Relaxed point defects in Cr5N6 (P63/mcm)

Each is one defect in a periodic cell, named by the atoms that it adds and removes. Nearby atoms may have rearranged, and its site needn't be the most stable one. Unless it was free, the lattice is the bulk crystal's, which may come from another functional.

One interstitial H atom (Cr30HN36, net moment 1 μB), relaxed in r2SCAN with the lattice free:
67
Lattice="-7.0633 4.0755 -0.0021 -0.0085 -8.1656 0.007 -0.002 -0.0087 10.0449" pbc="T T T"
Cr -7.052 1.37 0
H -6.806 -3.622 0.471
N -6.394 -2.912 1.074
N -1.555 -5.481 1.318
N -3.98 -4.087 1.319
N -1.529 -2.655 1.321
N -3.907 -1.409 1.33
N -6.328 -0.03 1.324
N -1.643 -0.005 1.324
N -3.883 1.423 1.32
N -6.246 2.648 1.321
Cr -0.797 -6.837 2.505
Cr -3.121 -5.405 2.512
Cr -5.523 -4.112 2.504
Cr -0.825 -4.071 2.504
Cr -3.111 -2.746 2.511
Cr -0.765 -1.332 2.522
Cr -3.159 0.013 2.509
Cr -5.473 1.34 2.502
Cr -5.428 -1.267 2.573
N -6.225 -2.647 3.636
N -1.539 -5.479 3.695
N -3.978 -4.083 3.696
N -1.533 -2.661 3.704
N -3.865 -1.399 3.719
N -6.34 0.027 3.711
N -1.614 0.005 3.699
N -3.881 1.426 3.693
N -6.248 2.678 3.697
Cr -2.35 -6.802 5.021
Cr -4.713 -5.443 5.022
Cr -4.716 -2.727 5.007
Cr -7.066 -1.365 5.005
Cr -2.351 -1.359 5.02
Cr -7.059 1.361 5.023
N -0.803 -6.744 6.341
N -3.171 -5.493 6.345
N -5.439 -4.071 6.341
N -0.724 -4.069 6.338
N -3.158 -2.665 6.338
N -5.523 -1.416 6.339
N -3.076 0.015 6.338
N -5.507 1.416 6.338
N -0.807 -1.402 6.354
Cr -1.582 -5.406 7.525
Cr -3.89 -4.074 7.525
Cr -6.292 -2.745 7.532
Cr -1.579 -2.738 7.532
Cr -3.934 -1.326 7.522
Cr -6.241 0.005 7.521
Cr -1.531 0.012 7.528
Cr -3.933 1.337 7.527
Cr -6.282 2.753 7.528
N -0.815 -6.74 8.716
N -3.17 -5.492 8.716
N -5.429 -4.078 8.716
N -0.728 -4.067 8.709
N -3.158 -2.666 8.709
N -5.52 -1.409 8.716
N -0.808 -1.407 8.729
N -3.08 0.007 8.712
N -5.513 1.409 8.712
Cr -2.363 -6.789 10.04
Cr -4.696 -5.443 10.04
Cr -4.663 -2.696 10.042
Cr -7.067 -1.308 10.033
Cr -2.36 -1.349 10.044

One interstitial Zn atom (Cr40N48Zn, net moment 2 μB), relaxed in r2SCAN with the lattice free:
89
Lattice="4.7296 -8.1932 -0.0001 14.203 -8.185 -0.0002 -4.7226 16.3906 10.0392" pbc="T T T"
Cr 16.509 -14.968 0.001
Cr 14.213 -13.651 -0.001
Cr 9.483 -10.919 -0.001
Cr 4.749 -5.374 -0.001
N 12.664 -10.875 1.329
N 15.023 -9.602 1.296
N 12.566 -8.198 1.294
N 5.563 -6.782 1.293
N 10.295 -6.768 1.336
N 7.933 -5.504 1.33
N 12.658 -5.498 1.326
N 5.471 -4.096 1.328
N 10.207 -4.11 1.328
N 3.21 -2.682 1.333
N 5.551 -1.415 1.331
N 3.112 -0.01 1.328
Cr 15.812 -10.954 2.504
Cr 13.428 -9.542 2.533
Cr 11.012 -8.192 2.507
Cr 8.708 -6.856 2.518
Cr 13.435 -6.844 2.526
Cr 6.345 -5.427 2.506
Cr 11.075 -5.43 2.522
Cr 3.922 -4.097 2.516
Cr 8.659 -4.097 2.514
Cr 6.341 -2.76 2.517
Cr 3.976 -1.337 2.521
Cr 1.572 -0.005 2.53
N 15.048 -6.764 3.693
N 12.666 -5.498 3.707
N 10.205 -4.095 3.698
N 7.941 -2.684 3.709
N 12.677 -2.673 3.702
N 5.564 -1.406 3.701
N 10.301 -1.414 3.692
N 3.109 -0.004 3.706
N 7.834 0 3.691
N 5.579 1.416 3.705
N 3.198 2.691 3.699
N 0.742 4.092 3.697
Cr 14.209 -5.459 5.017
Cr 9.478 -2.732 5.019
Cr 7.106 -1.365 5.021
Cr 11.84 -1.37 5.016
Cr 2.373 1.369 5.016
Cr 7.113 1.362 5.019
Cr 4.737 2.728 5.02
Cr 0.008 5.459 5.019
N 13.491 -4.079 6.333
N 11.038 -2.68 6.337
N 8.659 -1.412 6.339
N 6.397 0.011 6.343
N 11.119 0.018 6.327
N 3.928 1.419 6.344
N 8.674 1.415 6.336
N 1.56 2.678 6.34
N 6.296 2.685 6.331
N 4.026 4.105 6.335
N 1.573 5.508 6.33
N -0.815 6.767 6.344
Cr 12.655 0.007 7.502
Cr 10.257 1.346 7.522
Cr 7.892 2.768 7.518
Cr 5.575 4.103 7.516
Cr 10.311 4.105 7.516
Cr 3.158 5.436 7.521
Cr 7.887 5.432 7.53
Cr 0.792 6.848 7.511
Cr 5.525 6.864 7.521
Cr 3.218 8.201 7.53
Cr 0.796 9.548 7.507
Cr -1.578 10.962 7.533
N 11.119 0.011 8.707
N 8.675 1.42 8.706
N 11.019 2.694 8.709
N 4.028 4.112 8.704
N 8.761 4.098 8.701
N 1.569 5.502 8.711
N 6.295 5.507 8.706
N 3.932 6.778 8.708
N 8.658 6.782 8.742
N 1.654 8.2 8.744
N -0.802 9.602 8.741
N 1.562 10.884 8.709
Cr 9.498 5.388 10.035
Cr 2.465 6.791 10.038
Cr 7.052 6.794 10.038
Zn 0.019 8.195 10.038
Cr 2.469 9.61 10.038

One interstitial Mg atom (Cr40MgN48, net moment 2 μB), relaxed in r2SCAN with the lattice free:
89
Lattice="4.7295 -8.193 0.0001 14.2021 -8.1853 0.0001 4.7228 -16.3901 10.0318" pbc="T T T"
N 17.287 -16.391 1.27
N 15.013 -14.961 1.322
N 12.652 -13.697 1.316
N 10.19 -12.289 1.315
N 14.926 -12.304 1.314
N 7.93 -10.875 1.319
N 12.651 -10.879 1.314
N 5.54 -9.611 1.273
N 10.271 -9.609 1.317
N 7.836 -8.203 1.312
N 5.552 -6.781 1.271
N 3.172 -5.502 1.311
Cr 18.148 -17.734 2.512
Cr 15.736 -16.386 2.487
Cr 13.427 -15.05 2.503
Cr 11.062 -13.625 2.486
Cr 15.793 -13.622 2.507
Cr 8.64 -12.29 2.501
Cr 13.378 -12.291 2.5
Cr 6.326 -10.958 2.485
Cr 11.061 -10.954 2.502
Cr 8.696 -9.529 2.506
Cr 6.291 -8.198 2.508
Cr 3.951 -6.852 2.505
N 17.39 -19.069 3.692
N 15.014 -17.792 3.685
N 12.558 -16.39 3.689
N 10.293 -14.967 3.675
N 15.028 -14.971 3.688
N 7.912 -13.7 3.691
N 12.645 -13.697 3.683
N 5.451 -12.295 3.682
N 10.19 -12.296 3.681
N 7.922 -10.872 3.686
N 5.547 -9.612 3.673
N 3.082 -8.202 3.671
Cr 18.916 -21.852 5.004
Cr 14.187 -19.119 5.003
Cr 11.816 -17.763 5
Cr 16.554 -17.751 5.004
Cr 7.089 -15.033 5.002
Cr 11.822 -15.019 5
Cr 9.455 -13.661 5
Cr 4.725 -10.931 5.002
N 20.573 -24.568 6.328
N 18.108 -23.162 6.329
N 15.739 -21.903 6.322
N 13.467 -20.473 6.315
N 18.205 -20.475 6.317
N 11.015 -19.073 6.32
N 15.751 -19.07 6.312
N 8.633 -17.805 6.322
N 13.365 -17.811 6.33
N 11.095 -16.376 6.311
N 8.648 -14.98 6.319
N 6.271 -13.71 6.313
Cr 19.699 -25.925 7.498
Cr 17.361 -24.58 7.49
Cr 14.961 -23.242 7.504
Cr 12.597 -21.82 7.499
Cr 17.333 -21.815 7.518
Cr 10.281 -20.485 7.497
Cr 15.016 -20.484 7.497
Cr 7.864 -19.152 7.502
Cr 12.594 -19.151 7.516
Cr 10.229 -17.723 7.502
Cr 7.918 -16.386 7.516
Cr 5.502 -15.041 7.495
N 20.479 -27.274 8.692
N 18.094 -25.998 8.733
N 15.82 -24.576 8.689
N 13.38 -23.167 8.686
N 18.105 -23.17 8.73
N 11 -21.893 8.691
N 15.724 -21.894 8.69
N 8.734 -20.475 8.684
N 13.466 -20.49 8.682
N 11 -19.08 8.686
N 8.638 -17.81 8.689
N 6.36 -16.388 8.732
Cr 18.932 -27.398 10.015
Cr 16.482 -25.989 10.018
Mg 18.925 -24.578 10.017
Cr 11.907 -23.169 10.017
Cr 16.487 -23.163 10.02
Cr 9.461 -21.76 10.017
Cr 14.195 -21.848 10.018
Cr 9.466 -19.117 10.018
Cr 7.175 -17.799 10.018

One interstitial P atom (Cr40N48P, net moment 1 μB), relaxed in r2SCAN with the lattice free:
89
Lattice="4.7515 -8.2415 -0.0047 14.2672 -8.2342 -0.0137 4.7356 -16.4863 9.9709" pbc="T T T"
N 17.358 -16.489 1.257
N 15.08 -15.042 1.278
N 12.695 -13.787 1.257
N 10.237 -12.363 1.275
N 14.98 -12.373 1.326
N 7.98 -10.912 1.337
N 12.715 -10.92 1.269
N 5.563 -9.673 1.279
N 10.348 -9.657 1.263
N 7.864 -8.241 1.264
N 5.599 -6.803 1.274
N 3.212 -5.566 1.349
Cr 13.401 -12.379 2.444
Cr 8.743 -9.525 2.442
Cr 18.235 -17.807 2.456
Cr 15.806 -16.469 2.45
Cr 13.48 -15.138 2.454
Cr 11.133 -13.695 2.468
Cr 15.864 -13.72 2.469
Cr 8.699 -12.36 2.472
Cr 6.356 -10.997 2.482
Cr 11.122 -11.011 2.453
Cr 6.298 -8.242 2.463
Cr 3.969 -6.961 2.452
N 17.465 -19.173 3.629
N 15.066 -17.887 3.625
N 12.609 -16.452 3.637
N 10.316 -15.052 3.634
N 15.084 -15.061 3.645
N 12.721 -13.781 3.646
N 10.251 -12.36 3.653
N 5.564 -9.64 3.659
N 3.079 -8.251 3.655
N 7.834 -13.59 3.892
N 5.696 -12.356 3.878
N 7.851 -11.091 3.907
Cr 14.369 -19.163 4.941
Cr 16.62 -17.845 4.946
Cr 9.594 -13.814 4.944
Cr 18.915 -22.029 4.966
Cr 11.882 -17.733 4.96
Cr 7.105 -15.211 4.968
Cr 11.873 -15.114 4.965
P 7.122 -12.347 4.959
Cr 4.64 -10.932 4.952
N 11.158 -19.345 6.039
N 6.426 -13.578 6.04
N 13.358 -20.595 6.098
N 20.644 -24.729 6.272
N 18.199 -23.287 6.276
N 15.794 -22.031 6.275
N 18.25 -20.59 6.253
N 15.816 -19.179 6.27
N 8.653 -17.915 6.276
N 13.446 -17.891 6.28
N 11.124 -16.463 6.28
N 8.684 -15.067 6.276
Cr 12.662 -21.961 7.448
Cr 17.386 -21.93 7.449
Cr 10.3 -20.591 7.439
Cr 15.076 -20.606 7.419
Cr 19.784 -26.082 7.454
Cr 17.46 -24.707 7.456
Cr 15.018 -23.373 7.462
Cr 7.884 -19.268 7.455
Cr 12.672 -19.246 7.459
Cr 10.233 -17.785 7.463
Cr 7.94 -16.495 7.463
Cr 5.499 -15.21 7.506
N 20.56 -27.428 8.625
N 18.201 -26.156 8.638
N 15.9 -24.703 8.643
N 13.433 -23.296 8.638
N 18.162 -23.288 8.646
N 11.038 -22.066 8.584
N 15.786 -22.014 8.642
N 8.752 -20.604 8.641
N 13.522 -20.597 8.593
N 11.044 -19.144 8.576
N 8.667 -17.918 8.648
N 6.381 -16.517 8.663
Cr 21.389 -31.579 9.95
Cr 16.618 -26.096 9.932
Cr 11.861 -23.334 9.94
Cr 14.257 -21.958 9.944
Cr 9.499 -19.222 9.948
Cr 19.004 -27.473 9.951
Cr 9.487 -21.969 9.951
Cr 7.126 -17.86 9.96

One interstitial C atom (CCr40N48, net moment 2 μB), relaxed in r2SCAN with the lattice free:
89
Lattice="4.7288 -8.2034 -0.0117 14.1826 -8.2056 -0.0148 -4.734 16.4184 10.075" pbc="T T T"
Cr 14.189 -10.941 0
Cr 7.077 -6.794 -0.004
Cr 4.739 -5.459 0.014
C 9.453 -8.223 0.924
N 10.155 -9.398 1.038
N 8.105 -8.247 0.969
N 10.138 -7.043 1.058
N 12.634 -10.875 1.311
N 15.024 -9.612 1.314
N 12.579 -8.205 1.325
N 5.562 -6.769 1.322
N 7.9 -5.526 1.35
N 12.611 -5.546 1.312
N 5.461 -4.068 1.323
N 10.182 -4.143 1.33
N 3.159 -2.698 1.337
Cr 15.762 -10.983 2.493
Cr 13.414 -9.542 2.502
Cr 13.42 -6.86 2.501
Cr 6.306 -5.419 2.513
Cr 3.897 -4.108 2.509
Cr 8.625 -4.078 2.517
Cr 11.065 -8.205 2.553
Cr 8.66 -6.809 2.609
Cr 11.075 -5.385 2.565
Cr 6.354 -2.793 2.553
Cr 3.917 -1.395 2.57
Cr 1.466 0.021 2.566
N 14.986 -6.756 3.713
N 12.655 -5.522 3.707
N 10.173 -4.074 3.722
N 7.902 -2.674 3.721
N 12.607 -2.702 3.722
N 5.556 -1.442 3.676
N 10.255 -1.448 3.713
N 3.062 0.004 3.67
N 7.856 0.014 3.73
N 5.557 1.457 3.7
N 3.166 2.72 3.745
N 0.71 4.094 3.722
Cr 14.183 -5.469 5.024
Cr 9.456 -2.74 5.024
Cr 7.084 -1.373 5.025
Cr 11.805 -1.36 5.025
Cr 2.361 1.363 5.03
Cr 7.095 1.371 5.034
Cr 4.73 2.746 5.046
Cr -0.005 5.458 5.035
N 13.443 -4.093 6.349
N 11.083 0.008 6.349
N 11.001 -2.669 6.35
N 8.632 -1.416 6.35
N 6.355 0.009 6.352
N 3.916 1.432 6.353
N 8.637 1.43 6.361
N 1.548 2.676 6.363
N 6.276 2.686 6.363
N 3.987 4.102 6.363
N 1.543 5.53 6.352
N -0.82 6.786 6.359
Cr 12.645 0.003 7.529
Cr 10.226 1.342 7.547
Cr 7.858 2.773 7.539
Cr 5.544 4.106 7.547
Cr 10.27 4.099 7.541
Cr 3.127 5.436 7.533
Cr 7.86 5.444 7.547
Cr 0.77 6.87 7.542
Cr 5.497 6.865 7.546
Cr 3.174 8.207 7.554
Cr 0.775 9.546 7.558
Cr -1.596 10.968 7.556
N 11.105 -0.003 8.715
N 8.623 1.447 8.721
N 10.999 2.674 8.737
N 8.72 4.11 8.737
N 1.533 5.515 8.721
N 6.268 5.531 8.739
N 3.897 6.754 8.722
N 8.653 6.774 8.731
N 1.628 8.203 8.742
N -0.808 9.636 8.74
N 1.54 10.89 8.749
N -0.743 12.296 8.742
Cr 11.874 1.367 10.031
Cr 9.424 2.788 10.046
Cr 7.146 6.847 10.038
Cr -0.047 13.626 10.046
Cr -2.395 14.989 10.05

One interstitial F atom (Cr40FN48, net moment 1 μB), relaxed in r2SCAN with the lattice free:
89
Lattice="4.6939 -8.2142 -0.0207 14.1515 -8.1741 -0.014 4.6717 -16.4224 10.048" pbc="T T T"
Cr 14.168 -10.95 -0.005
Cr 11.737 -9.543 -0.009
N 17.197 -16.396 1.274
N 14.955 -14.969 1.288
N 12.585 -13.715 1.277
N 10.148 -12.306 1.27
N 14.868 -12.315 1.284
N 7.866 -10.887 1.269
N 12.604 -10.872 1.28
N 5.498 -9.654 1.271
N 10.221 -9.621 1.267
N 7.791 -8.21 1.262
N 5.524 -6.765 1.276
N 3.156 -5.524 1.296
Cr 11.014 -10.97 2.438
Cr 8.642 -9.544 2.446
Cr 6.23 -8.207 2.436
Cr 18.059 -17.737 2.452
Cr 15.662 -16.403 2.461
Cr 13.349 -15.067 2.457
Cr 11.004 -13.658 2.457
Cr 15.726 -13.63 2.478
Cr 8.587 -12.318 2.452
Cr 13.314 -12.302 2.472
Cr 6.275 -10.99 2.461
Cr 3.931 -6.873 2.474
N 17.272 -19.076 3.634
N 14.949 -17.858 3.588
N 12.45 -16.409 3.594
N 10.232 -15.007 3.635
N 7.862 -13.746 3.649
N 10.16 -12.34 3.631
N 7.877 -10.886 3.637
N 5.483 -9.629 3.634
N 14.95 -14.973 3.667
N 12.583 -13.727 3.652
N 5.406 -12.325 3.654
N 3.056 -8.229 3.662
Cr 14.195 -19.224 4.869
Cr 11.655 -17.769 4.892
Cr 18.814 -21.861 4.969
Cr 16.456 -17.759 4.981
Cr 7.04 -15.066 4.979
Cr 11.786 -15.072 4.993
Cr 9.425 -13.721 4.977
Cr 4.654 -10.952 4.979
F 13.451 -17.59 5.517
N 13.388 -20.55 6.205
N 10.876 -19.089 6.235
N 20.462 -24.572 6.308
N 18.018 -23.146 6.326
N 15.646 -21.945 6.297
N 18.076 -20.467 6.288
N 15.617 -19.048 6.334
N 8.544 -17.84 6.295
N 11.122 -16.425 6.347
N 8.626 -15.027 6.296
N 6.224 -13.74 6.303
Cr 12.362 -19.525 7.386
Cr 14.88 -23.289 7.493
Cr 12.528 -21.944 7.471
Cr 17.235 -21.777 7.487
Cr 10.142 -20.541 7.479
Cr 14.935 -20.51 7.481
Cr 7.782 -19.173 7.492
Cr 10.131 -17.754 7.477
Cr 7.886 -16.399 7.494
Cr 5.472 -15.038 7.493
Cr 19.732 -25.843 7.642
N 17.846 -26.161 7.672
Cr 17.297 -24.388 7.664
N 20.379 -27.322 8.705
N 15.71 -24.59 8.725
N 13.31 -23.221 8.68
N 18.043 -23.026 8.716
N 10.932 -21.934 8.67
N 15.638 -21.924 8.675
N 8.636 -20.496 8.677
N 13.405 -20.538 8.687
N 10.92 -19.086 8.684
N 8.568 -17.842 8.683
N 6.396 -16.331 8.718
N 18.147 -25.776 8.917
Cr 21.158 -31.425 10.003
Cr 11.768 -23.226 10.017
Cr 14.111 -21.871 10.004
Cr 9.39 -21.841 10.022
Cr 9.406 -19.144 9.985
Cr 7.046 -17.795 10.016
